Relaxed structures from a DFT study of O at the (10-13)[1-210] symmetric tilt grain boundary in hcp Ru

They can include metastable forms and reference structures, such as a clean host or a free molecule. Learned potentials proposed many of the starting structures, and made any amorphous part.

A slab (ORu132), relaxed in r2SCAN with the first 18 atoms held:
133
Lattice="8.1123 0 0 4.0562 8.2173 0 0 0 38.53" pbc="T T F"
Ru 3.381 5.483 18.54
Ru 6.085 5.483 18.54
Ru 8.789 5.483 18.54
Ru 2.029 1.065 18.611
Ru 4.733 1.065 18.611
Ru 7.437 1.065 18.611
Ru 2.029 3.547 19.868
Ru 4.733 3.547 19.868
Ru 7.437 3.547 19.868
Ru 4.733 7.319 19.875
Ru 7.437 7.319 19.875
Ru 10.141 7.319 19.875
Ru 2.029 1.07 21.126
Ru 4.733 1.07 21.126
Ru 7.437 1.07 21.126
Ru 3.381 5.483 21.204
Ru 6.085 5.483 21.204
Ru 8.789 5.483 21.204
Ru 2.031 0.895 6.494
Ru 4.736 0.895 6.494
Ru 7.44 0.895 6.494
Ru 4.733 4.678 6.703
Ru 7.437 4.678 6.703
Ru 10.142 4.678 6.703
Ru 4.734 7.171 7.528
Ru 7.438 7.171 7.528
Ru 10.142 7.171 7.528
Ru 3.383 2.721 7.716
Ru 6.087 2.721 7.716
Ru 8.791 2.721 7.716
Ru 3.382 5.123 8.795
Ru 6.086 5.123 8.795
Ru 8.79 5.123 8.795
Ru 2.03 0.651 8.986
Ru 4.734 0.651 8.986
Ru 7.438 0.651 8.986
Ru 2.029 3.119 9.994
Ru 4.733 3.119 9.994
Ru 7.437 3.119 9.994
Ru 4.734 6.897 10.191
Ru 7.438 6.897 10.191
Ru 10.142 6.897 10.191
Ru 0.678 1.118 11.207
Ru 3.382 1.118 11.207
Ru 6.086 1.118 11.207
Ru 3.381 4.874 11.407
Ru 6.085 4.874 11.407
Ru 8.789 4.874 11.407
Ru 6.086 7.314 12.406
Ru 8.79 7.314 12.406
Ru 11.494 7.314 12.406
Ru 2.029 2.89 12.632
Ru 4.733 2.89 12.632
Ru 7.437 2.89 12.632
Ru 4.733 5.336 13.649
Ru 7.438 5.337 13.649
Ru 10.142 5.337 13.649
Ru 0.677 0.889 13.834
Ru 3.381 0.889 13.834
Ru 6.085 0.889 13.834
Ru 3.381 3.334 14.869
Ru 6.086 3.334 14.869
Ru 8.79 3.334 14.869
Ru 6.084 7.103 15.047
Ru 8.788 7.103 15.047
Ru 11.493 7.103 15.046
Ru 2.029 1.336 16.025
Ru 4.733 1.336 16.024
Ru 7.437 1.336 16.025
Ru 4.733 5.095 16.297
Ru 7.437 5.094 16.297
Ru 10.141 5.094 16.297
Ru 4.733 7.535 17.25
Ru 7.437 7.535 17.251
Ru 10.141 7.535 17.251
Ru 3.38 3.081 17.549
Ru 6.084 3.081 17.549
Ru 8.788 3.081 17.549
Ru 3.379 3.079 22.199
Ru 6.084 3.079 22.199
Ru 8.788 3.078 22.201
Ru 4.733 7.537 22.493
Ru 7.438 7.539 22.492
Ru 10.14 7.539 22.492
Ru 4.733 5.103 23.445
Ru 7.438 5.102 23.444
Ru 10.14 5.102 23.445
Ru 2.029 1.346 23.712
Ru 4.733 1.348 23.709
Ru 7.437 1.346 23.711
Ru 6.085 7.11 24.686
Ru 8.789 7.109 24.692
Ru 11.493 7.11 24.686
Ru 3.382 3.344 24.869
Ru 6.086 3.344 24.87
Ru 8.79 3.343 24.873
Ru 0.676 0.89 25.91
Ru 3.382 0.888 25.91
Ru 6.083 0.888 25.91
Ru 4.734 5.323 26.101
Ru 7.44 5.325 26.107
Ru 10.14 5.325 26.108
Ru 2.026 2.881 27.119
Ru 4.733 2.883 27.115
Ru 7.44 2.882 27.119
Ru 6.086 7.333 27.325
Ru 8.79 7.331 27.321
Ru 11.495 7.332 27.325
Ru 3.383 4.904 28.325
Ru 6.085 4.904 28.325
Ru 8.79 4.886 28.348
Ru 0.677 1.127 28.539
Ru 3.376 1.118 28.545
Ru 6.091 1.118 28.545
Ru 4.734 6.871 29.543
Ru 7.438 6.87 29.544
Ru 10.142 6.871 29.544
Ru 2.021 3.121 29.741
Ru 4.734 3.133 29.719
Ru 7.446 3.121 29.74
Ru 2.024 0.717 30.808
Ru 4.735 0.721 30.805
Ru 7.445 0.716 30.807
Ru 3.383 5.173 30.98
Ru 6.084 5.173 30.982
Ru 8.791 5.172 30.96
Ru 3.435 2.687 31.828
Ru 6.035 2.686 31.827
Ru 8.79 2.624 31.961
Ru 4.735 7.099 32.036
Ru 7.439 7.106 32.038
Ru 10.145 7.105 32.038
O 8.799 2.878 33.641

A slab (ORu132), relaxed in r2SCAN with the first 18 atoms held:
133
Lattice="8.1123 0 0 4.0562 8.2173 0 0 0 38.53" pbc="T T F"
Ru 3.381 5.483 18.54
Ru 6.085 5.483 18.54
Ru 8.789 5.483 18.54
Ru 2.029 1.065 18.611
Ru 4.733 1.065 18.611
Ru 7.437 1.065 18.611
Ru 2.029 3.547 19.868
Ru 4.733 3.547 19.868
Ru 7.437 3.547 19.868
Ru 4.733 7.319 19.875
Ru 7.437 7.319 19.875
Ru 10.141 7.319 19.875
Ru 2.029 1.07 21.126
Ru 4.733 1.07 21.126
Ru 7.437 1.07 21.126
Ru 3.381 5.483 21.204
Ru 6.085 5.483 21.204
Ru 8.789 5.483 21.204
Ru 2.032 0.904 6.496
Ru 4.736 0.903 6.496
Ru 7.44 0.904 6.496
Ru 4.734 4.686 6.705
Ru 7.438 4.686 6.705
Ru 10.142 4.686 6.705
Ru 4.734 7.179 7.53
Ru 7.438 7.179 7.53
Ru 10.143 7.179 7.53
Ru 3.383 2.729 7.718
Ru 6.087 2.729 7.718
Ru 8.792 2.729 7.718
Ru 3.382 5.131 8.797
Ru 6.086 5.131 8.797
Ru 8.79 5.131 8.797
Ru 2.03 0.659 8.988
Ru 4.734 0.659 8.988
Ru 7.438 0.659 8.988
Ru 2.029 3.127 9.996
Ru 4.733 3.127 9.996
Ru 7.437 3.127 9.996
Ru 4.734 6.905 10.192
Ru 7.438 6.905 10.192
Ru 10.142 6.905 10.192
Ru 0.678 1.125 11.208
Ru 3.382 1.125 11.208
Ru 6.086 1.125 11.208
Ru 3.381 4.881 11.409
Ru 6.085 4.881 11.409
Ru 8.79 4.881 11.409
Ru 6.086 7.32 12.408
Ru 8.79 7.32 12.408
Ru 11.494 7.32 12.408
Ru 2.029 2.896 12.633
Ru 4.733 2.896 12.633
Ru 7.437 2.896 12.633
Ru 4.734 5.342 13.65
Ru 7.438 5.342 13.65
Ru 10.142 5.342 13.65
Ru 0.678 0.895 13.835
Ru 3.382 0.895 13.835
Ru 6.086 0.895 13.835
Ru 3.382 3.338 14.87
Ru 6.086 3.338 14.87
Ru 8.79 3.338 14.87
Ru 6.085 7.107 15.047
Ru 8.789 7.107 15.047
Ru 11.493 7.107 15.047
Ru 2.029 1.339 16.026
Ru 4.734 1.339 16.025
Ru 7.438 1.339 16.026
Ru 4.733 5.097 16.297
Ru 7.437 5.097 16.297
Ru 10.141 5.097 16.298
Ru 4.733 7.537 17.251
Ru 7.437 7.537 17.251
Ru 10.141 7.537 17.25
Ru 3.38 3.082 17.549
Ru 6.084 3.082 17.55
Ru 8.788 3.082 17.549
Ru 3.379 3.081 22.198
Ru 6.084 3.082 22.198
Ru 8.788 3.082 22.199
Ru 4.734 7.541 22.493
Ru 7.438 7.542 22.493
Ru 10.142 7.543 22.491
Ru 4.733 5.109 23.443
Ru 7.437 5.109 23.444
Ru 10.141 5.109 23.447
Ru 2.029 1.35 23.709
Ru 4.733 1.351 23.709
Ru 7.437 1.35 23.709
Ru 6.085 7.116 24.691
Ru 8.791 7.114 24.691
Ru 11.496 7.115 24.691
Ru 3.381 3.352 24.868
Ru 6.087 3.352 24.867
Ru 8.791 3.352 24.87
Ru 0.676 0.899 25.908
Ru 3.38 0.899 25.905
Ru 6.083 0.897 25.904
Ru 4.736 5.332 26.109
Ru 7.438 5.333 26.107
Ru 10.143 5.334 26.102
Ru 2.033 2.89 27.119
Ru 4.734 2.9 27.101
Ru 7.441 2.895 27.11
Ru 6.086 7.344 27.327
Ru 8.787 7.342 27.325
Ru 11.497 7.34 27.326
Ru 3.385 4.911 28.341
Ru 6.085 4.91 28.344
Ru 8.789 4.902 28.338
Ru 0.693 1.127 28.538
Ru 3.391 1.12 28.53
Ru 6.084 1.132 28.53
Ru 4.727 6.88 29.549
Ru 10.144 6.877 29.541
Ru 7.435 6.884 29.555
Ru 2.018 3.148 29.727
Ru 4.735 3.134 29.715
Ru 7.439 3.152 29.721
Ru 2.06 0.733 30.825
Ru 4.74 0.738 30.785
Ru 7.383 0.735 30.756
Ru 3.381 5.184 31.018
Ru 6.066 5.197 31.027
Ru 8.777 5.184 31.006
Ru 8.779 2.625 31.842
Ru 3.431 2.748 31.823
Ru 6.086 2.711 31.81
Ru 10.144 7.119 32.032
Ru 7.473 7.08 32.055
Ru 4.731 7.194 32.051
O 1.359 0.887 32.719
